Relaxed structures: Ia-3 Tm2O3(110) on P4/mmm K2PtCl4(201)

2 cells of Tm2O3(110) on 2 of K2PtCl4(201), with [001] along [10-2]; the film is strained by +3.1% and −4.8% in the plane and +0.6% along its normal. The learned potential PET-MAD placed the film on the substrate, for up to three pairs of terminations. DFT then relaxed up to 6 Å on each side of the interface, with the rest of the substrate held and the rest of the film rigid, and the same atoms of each slab alone.

The strained slab of Ia-3 Tm2O3(110) alone (120 O and 80 Tm atoms), relaxed in r2SCAN+rVV10:
200
Lattice="0 10.6859 0 -13.9454 0 0 0 0 30.72" pbc="T T F"
O -10.494 4.425 6.82
O -3.521 9.768 6.82
O -7.187 4.228 6.91
O -0.214 9.571 6.91
Tm -12.588 0.331 7.019
O -10.726 1.352 7.019
O -13.921 4.906 6.977
Tm -5.615 5.674 7.019
O -3.753 6.695 7.019
O -6.949 10.249 6.977
Tm -1.871 0.326 7.25
Tm -8.821 0.41 7.24
Tm -8.844 5.669 7.25
Tm -1.848 5.753 7.24
Tm -5.068 0.38 7.431
Tm -12.041 5.723 7.431
O -0.087 1.691 7.488
O -3.384 1.848 7.453
O -7.059 7.034 7.488
O -10.357 7.191 7.453
Tm -10.422 3.026 8.478
Tm -3.449 8.369 8.478
O -2.117 4.327 8.716
O -9.089 9.67 8.716
O -8.553 1.777 8.789
Tm -0.13 3.393 8.812
O -5.235 4.696 8.824
O -1.581 7.12 8.789
Tm -7.103 8.736 8.812
O -12.208 10.039 8.824
Tm -7.09 3.414 8.938
Tm -0.118 8.757 8.938
O -5.675 1.78 9.087
O -12.102 4.286 9.069
O -8.961 4.632 9.13
O -12.648 7.123 9.087
O -5.129 9.629 9.069
O -1.988 9.975 9.13
Tm -3.811 3.014 9.189
Tm -10.784 8.357 9.189
O -0.096 1.793 10.415
O -7.068 7.136 10.415
Tm -9.066 0.434 10.533
O -10.77 1.93 10.498
Tm -2.093 5.777 10.533
O -3.797 7.273 10.498
O -3.439 1.49 10.704
O -10.412 6.833 10.704
Tm -12.332 0.414 10.793
Tm -5.357 0.375 10.781
O -0.303 4.616 10.822
Tm -12.33 5.718 10.781
Tm -5.359 5.757 10.793
O -7.275 9.959 10.822
Tm -1.655 0.352 11.047
O -6.912 4.213 11.037
Tm -8.628 5.695 11.047
O -13.885 9.556 11.036
O -3.636 4.367 11.117
O -10.609 9.71 11.117
Tm -13.886 3.059 12.345
Tm -6.913 8.402 12.345
O -8.717 1.438 12.444
O -5.582 1.833 12.43
O -1.745 6.781 12.444
O -12.555 7.176 12.43
O -12.007 4.347 12.501
O -5.034 9.69 12.501
Tm -10.589 2.693 12.617
Tm -3.609 2.761 12.609
Tm -3.616 8.036 12.617
Tm -10.582 8.104 12.609
O -9.169 4.343 12.729
O -2.197 9.685 12.729
O -12.465 1.422 12.784
O -1.648 1.822 12.792
O -5.493 6.765 12.784
O -8.621 7.165 12.792
Tm -7.291 3.075 12.881
Tm -0.318 8.418 12.881
O -3.589 4.36 14.121
O -10.562 9.703 14.121
Tm -5.565 0.353 14.179
O -0.331 4.192 14.201
Tm -12.537 5.696 14.179
O -7.303 9.535 14.201
O -6.941 4.622 14.385
O -13.913 9.964 14.385
Tm -8.853 0.396 14.456
Tm -1.879 0.398 14.456
O -3.793 1.514 14.53
Tm -8.852 5.741 14.456
Tm -1.88 5.739 14.456
O -10.766 6.856 14.53
Tm -12.14 0.439 14.733
O -10.402 1.943 14.711
Tm -5.167 5.782 14.733
O -3.43 7.286 14.711
O -7.146 1.775 14.79
O -0.173 7.118 14.79
Tm -3.442 3.062 16.031
Tm -10.415 8.405 16.031
O -9.083 4.314 16.12
O -12.212 4.712 16.128
O -2.111 9.657 16.12
O -5.239 10.055 16.128
O -1.563 1.796 16.183
O -8.536 7.139 16.183
Tm -7.123 3.373 16.302
Tm -0.143 3.443 16.295
Tm -0.15 8.716 16.302
Tm -7.116 8.786 16.295
O -12.671 1.787 16.413
O -5.699 7.13 16.413
O -5.152 4.3 16.483
O -2.014 4.699 16.468
O -12.124 9.643 16.483
O -8.987 10.042 16.468
Tm -10.791 3.073 16.567
Tm -3.818 8.416 16.567
O -7.082 1.769 17.807
O -0.11 7.112 17.807
Tm -2.071 0.454 17.869
O -3.809 1.938 17.896
Tm -9.044 5.797 17.869
O -10.782 7.281 17.896
Tm -12.339 0.393 18.143
Tm -5.364 0.397 18.142
O -10.427 1.513 18.061
Tm -12.337 5.74 18.142
Tm -5.367 5.736 18.143
O -3.454 6.856 18.061
O -7.28 4.62 18.226
O -0.308 9.962 18.226
Tm -8.658 0.34 18.415
O -13.893 4.198 18.39
Tm -1.685 5.683 18.415
O -6.92 9.541 18.39
O -10.62 4.366 18.477
O -3.648 9.709 18.477
Tm -6.913 3.04 19.785
Tm -13.885 8.383 19.785
O -1.728 1.452 19.873
O -12.541 1.846 19.854
O -5.037 4.349 19.901
O -8.701 6.795 19.873
O -5.569 7.189 19.854
O -12.01 9.691 19.901
Tm -3.615 2.689 20.045
Tm -10.588 8.032 20.045
Tm -10.569 2.788 20.067
Tm -3.597 8.131 20.067
O -2.181 4.363 20.207
O -9.154 9.706 20.207
O -5.471 1.393 20.274
O -8.631 1.797 20.262
Tm -0.312 3.118 20.313
O -12.444 6.736 20.274
O -1.658 7.14 20.262
Tm -7.284 8.46 20.313
Tm -12.482 0.358 21.628
Tm -5.509 5.701 21.628
O -7.257 4.203 21.655
O -10.569 4.406 21.653
O -0.284 9.546 21.655
O -3.596 9.749 21.653
Tm -1.853 0.422 21.95
O -10.772 1.602 22.046
O -13.912 4.616 21.954
Tm -8.826 5.765 21.95
O -3.8 6.944 22.046
O -6.939 9.959 21.954
Tm -8.88 0.433 22.118
Tm -1.907 5.776 22.118
O -3.409 2.027 22.216
O -10.382 7.37 22.216
O -0.123 1.786 22.297
O -7.096 7.129 22.297
Tm -5.187 0.499 22.419
Tm -12.16 5.842 22.419
Tm -10.312 3.216 23.531
Tm -3.339 8.559 23.531
O -8.503 1.956 23.575
O -5.138 4.698 23.565
O -1.531 7.299 23.575
O -12.111 10.04 23.565
Tm -0.076 3.363 23.736
Tm -7.048 8.706 23.736
Tm -7.072 3.513 23.75
Tm -0.099 8.856 23.75
O -1.973 4.262 23.9
O -8.946 9.605 23.9
O -5.554 1.916 24.034
Tm -3.811 3.16 24.011
O -8.843 4.823 23.956
O -12.527 7.259 24.034
Tm -10.784 8.503 24.011
O -1.87 10.166 23.956
O -12.141 4.162 24.117
O -5.168 9.505 24.117
